Relaxed surfaces of LiPbPd6 (Fm-3m)

Miller indices refer to the conventional cell with roughly a = 7.9 Å. A slab's termination, or an adsorbate's site, needn't be the most stable one. Unless it was free, the lattice is the bulk crystal's, which may come from another functional.

A (111) slab (3 Li, 3 Pb and 18 Pd atoms), relaxed in r2SCAN with the first 8 atoms held:
24
Lattice="5.6273 0 0 -2.8136 4.8734 0 0 0 25.9066" pbc="T T F"
Pb 0 0 11.805
Pd 2.814 0 11.805
Pd -1.407 2.437 11.805
Pd 1.407 2.437 11.805
Pd 0 1.624 14.102
Li 2.814 1.624 14.102
Pd -1.407 4.061 14.102
Pd 1.407 4.061 14.102
Pb 2.814 1.624 7.119
Pd 0 1.635 7.298
Pd -1.397 4.056 7.298
Pd 1.397 4.056 7.298
Pd 1.421 0.82 9.524
Pd 4.207 0.82 9.524
Li 0 3.249 9.539
Pd 2.814 3.233 9.524
Pd 1.405 0.811 16.387
Pd 4.222 0.811 16.387
Pb 0 3.249 16.387
Pd 2.814 3.251 16.387
Li 0 0 18.617
Pd 2.814 0.014 18.647
Pd 1.419 2.43 18.647
Pd 4.208 2.43 18.647

A (100) slab (3 Li, 3 Pb and 18 Pd atoms), relaxed in r2SCAN with the first 8 atoms held:
24
Lattice="5.6273 0 0 0 5.6273 0 0 0 24.3677" pbc="T T F"
Pd 1.407 1.407 11.189
Pd 4.22 1.407 11.189
Pd 1.407 4.22 11.189
Pd 4.22 4.22 11.189
Pb 0 0 13.179
Pd 2.814 0 13.179
Pd 0 2.814 13.179
Li 2.814 2.814 13.179
Pd 1.375 1.375 7.294
Pd 4.252 1.375 7.294
Pd 1.375 4.252 7.294
Pd 4.252 4.252 7.294
Li 0 0 9.229
Pd 2.814 0 9.235
Pd 0 2.814 9.235
Pb 2.814 2.814 9.187
Pd 1.42 1.42 15.161
Pd 4.208 1.42 15.161
Pd 1.42 4.208 15.161
Pd 4.208 4.208 15.161
Li 0 0 16.973
Pd 2.814 0 17.063
Pd 0 2.814 17.063
Pb 2.814 2.814 17.263

A (110) slab (4 Li, 4 Pb and 24 Pd atoms), relaxed in r2SCAN:
32
Lattice="5.6273 0 0 0 7.9582 0 0 0 25.6745" pbc="T T F"
Pd 1.427 1.949 7.415
Pd 4.2 1.949 7.415
Pb 0 4.071 8.503
Li 0 0.014 8.698
Pd 2.814 3.981 8.696
Pd 2.814 7.923 8.696
Pd 1.407 5.948 10.001
Pd 4.221 5.948 10.001
Pd 1.401 2.009 10.073
Pd 4.226 2.009 10.073
Pd 0 3.994 11.399
Pd 0 7.952 11.412
Li 2.814 3.98 11.456
Pb 2.814 7.947 11.452
Pd 1.408 1.996 12.837
Pd 4.22 1.996 12.837
Pd 1.406 5.975 12.837
Pd 4.221 5.975 12.837
Li 0 0.001 14.219
Pb 0 3.968 14.223
Pd 2.814 0.014 14.276
Pd 2.814 3.973 14.263
Pd 1.413 5.988 15.601
Pd 4.215 5.988 15.601
Pd 1.407 1.969 15.673
Pd 4.22 1.969 15.673
Pd 0 0.002 16.978
Pd 0 3.944 16.979
Li 2.814 3.993 16.976
Pb 2.814 0.092 17.171
Pd 1.387 5.928 18.259
Pd 4.241 5.928 18.259

A (331) slab (6 Li, 6 Pb and 36 Pd atoms), relaxed in r2SCAN with the first 20 atoms held:
48
Lattice="5.6273 0 0 2.8136 12.2644 0 0 0 25.3744" pbc="T T F"
Pd 1.407 2.905 10.861
Pd 4.22 2.905 10.861
Pd 2.814 9.037 10.861
Li 5.627 9.037 10.861
Pd 2.814 5.164 11.774
Pb 5.627 5.164 11.774
Pd 4.22 11.296 11.774
Pd 7.034 11.296 11.774
Pd 2.814 1.291 12.687
Li 5.627 1.291 12.687
Pd 4.22 7.423 12.687
Pd 7.034 7.423 12.687
Pd 1.407 3.55 13.6
Pd 4.22 3.55 13.6
Pb 2.814 9.682 13.6
Pd 5.627 9.682 13.6
Li 2.814 5.809 14.513
Pd 5.627 5.809 14.513
Pd 4.22 11.942 14.513
Pd 7.034 11.942 14.513
Li 5.627 0.007 7.396
Pd 2.814 0.054 7.403
Pb 2.814 8.37 8.098
Pd 1.386 2.297 8.18
Pd 4.241 2.297 8.18
Pd 5.627 8.388 8.226
Pd 5.627 4.51 9.045
Pd 4.219 10.597 9.029
Pd 7.035 10.597 9.029
Li 2.814 4.534 9.081
Pd 5.627 0.616 9.931
Pd 4.217 6.775 9.931
Pd 7.038 6.775 9.931
Pb 2.814 0.65 9.997
Pd 4.236 8.042 15.383
Pd 7.018 8.042 15.383
Pd 5.627 1.962 15.489
Pb 2.814 1.969 15.557
Pd 1.413 4.265 16.29
Pd 4.214 4.265 16.29
Pd 2.814 10.291 16.296
Li 5.627 10.29 16.254
Pd 1.403 0.167 17.144
Pd 4.224 0.167 17.144
Pd 2.814 6.475 17.173
Pb 5.627 6.415 17.38
Pd 4.225 8.738 17.978
Pd 7.03 8.738 17.978
